Relaxed point defects in HfAl4C4 (P63mc)

Each is one defect in a periodic cell, named by the atoms that it adds and removes. Nearby atoms may have rearranged, and its site needn't be the most stable one. Unless it was free, the lattice is the bulk crystal's, which may come from another functional.

One Al vacancy (Al55C56Hf14), relaxed in r2SCAN:
125
Lattice="6.6612 5.7688 0 1.6653 -8.6532 0 -1.6653 2.8844 -21.9048" pbc="T T T"
Hf 0.001 -3.825 -21.897
Hf 4.993 -0.951 -21.899
Hf 1.668 -0.949 -21.894
Hf 0.007 1.933 -21.897
C 1.674 -2.858 -20.51
C 0.001 0.016 -20.508
C 3.327 0.023 -20.511
C 1.673 2.907 -20.511
C 4.993 2.909 -20.509
C 3.339 5.785 -20.512
C 6.664 0.024 -20.375
Al 0.002 -1.893 -19.612
Al 3.342 -1.902 -19.619
Al 1.665 0.981 -19.613
Al 4.932 1.025 -19.632
Al 0.072 3.91 -19.632
Al 3.332 3.875 -19.62
Al 5.001 6.688 -19.615
Al 6.668 0.052 -17.852
C 1.668 -4.767 -17.66
C -0.001 -1.866 -17.672
C 3.344 -1.893 -17.686
C 1.678 0.993 -17.673
C 5.006 1.001 -17.659
C 3.332 3.895 -17.678
C 5.005 6.803 -17.629
Al 1.666 -2.824 -17.374
Al 3.332 0.02 -17.379
Al 1.68 2.907 -17.378
Al 5 2.941 -17.372
Al 3.345 5.819 -17.355
Al 0.007 0.058 -17.348
Al 1.695 -4.745 -15.582
Al 3.342 -1.887 -15.563
Al 4.984 1.017 -15.579
Al 3.332 3.904 -15.562
Al -0.004 -1.867 -15.545
Al 1.696 0.995 -15.53
Al 5.001 6.84 -15.476
C 1.669 -2.836 -15.203
C 3.366 0.022 -15.172
C 0.001 0.079 -15.15
C 1.658 2.92 -15.178
C 4.993 2.925 -15.199
C 3.35 5.836 -15.162
C 6.685 0.146 -14.715
C 6.69 0.838 -13.6
Al 1.757 -2.873 -13.286
Al 1.762 2.881 -13.253
Al 4.897 2.909 -13.285
Al 4.977 -2.897 -13.227
Al 0.021 -0.1 -13.233
Al 3.357 -0.066 -13.238
C 6.683 1.732 -12.578
C 3.295 -3.92 -12.317
C 1.647 -1.023 -12.308
C 3.349 1.86 -12.327
C 4.986 4.759 -12.313
C 4.901 -1.099 -12.192
Hf 3.282 -1.985 -10.956
Hf 4.972 0.815 -11.004
Hf 1.704 -4.814 -10.885
Hf 6.515 -2.003 -10.937
Hf -0.033 -1.889 -10.925
Hf 1.724 0.865 -10.931
Hf 3.335 3.755 -10.929
C 1.638 -2.984 -9.612
C 5 -2.948 -9.562
C -0.002 -0.075 -9.598
C 6.661 -0.07 -9.647
C 3.311 -0.049 -9.569
C 1.65 2.829 -9.598
C 4.999 2.82 -9.611
Al 1.648 -6.803 -8.691
Al 4.972 -1.011 -8.658
Al 3.34 1.867 -8.662
Al 6.624 1.861 -8.678
Al 4.989 4.751 -8.65
Al 3.353 -3.905 -8.648
Al 1.658 -1.016 -8.65
C 1.659 -6.767 -6.752
C 3.325 -3.878 -6.73
C 1.66 -1 -6.731
C 4.992 -0.991 -6.735
C 3.326 1.893 -6.735
C 6.653 1.885 -6.744
C 4.993 4.772 -6.727
Al 3.321 -5.805 -6.412
Al 1.655 -2.923 -6.404
Al 4.994 -2.915 -6.404
Al -0.004 -0.031 -6.404
Al 3.324 -0.03 -6.405
Al 6.661 -0.035 -6.406
Al 4.993 2.851 -6.399
Al 1.662 -6.759 -4.58
Al 3.327 -3.873 -4.578
Al 1.66 -0.991 -4.577
Al 4.992 -0.986 -4.578
Al 3.325 1.899 -4.579
Al 6.656 1.893 -4.577
Al 4.994 4.782 -4.578
C 3.326 -5.794 -4.219
C 1.66 -2.912 -4.219
C 4.992 -2.908 -4.219
C -0.002 -0.025 -4.216
C 3.325 -0.024 -4.222
C 6.659 -0.028 -4.221
C 4.993 2.859 -4.22
Al 3.325 -5.767 -2.288
Al 1.668 -2.883 -2.287
Al 4.996 -2.888 -2.288
Al 0.001 0.001 -2.282
Al 3.326 -0.001 -2.292
Al 6.665 -0.003 -2.291
Al 4.998 2.888 -2.291
C 1.667 -4.805 -1.336
C 5.001 -4.797 -1.338
C 3.327 -1.914 -1.338
C 6.667 -1.918 -1.326
C 1.662 0.967 -1.325
C 4.997 0.969 -1.344
C 6.663 3.859 -1.326
Hf 4.989 -0.947 -0.013
Hf 3.338 1.941 -0.016
Hf 6.665 1.932 -0.009
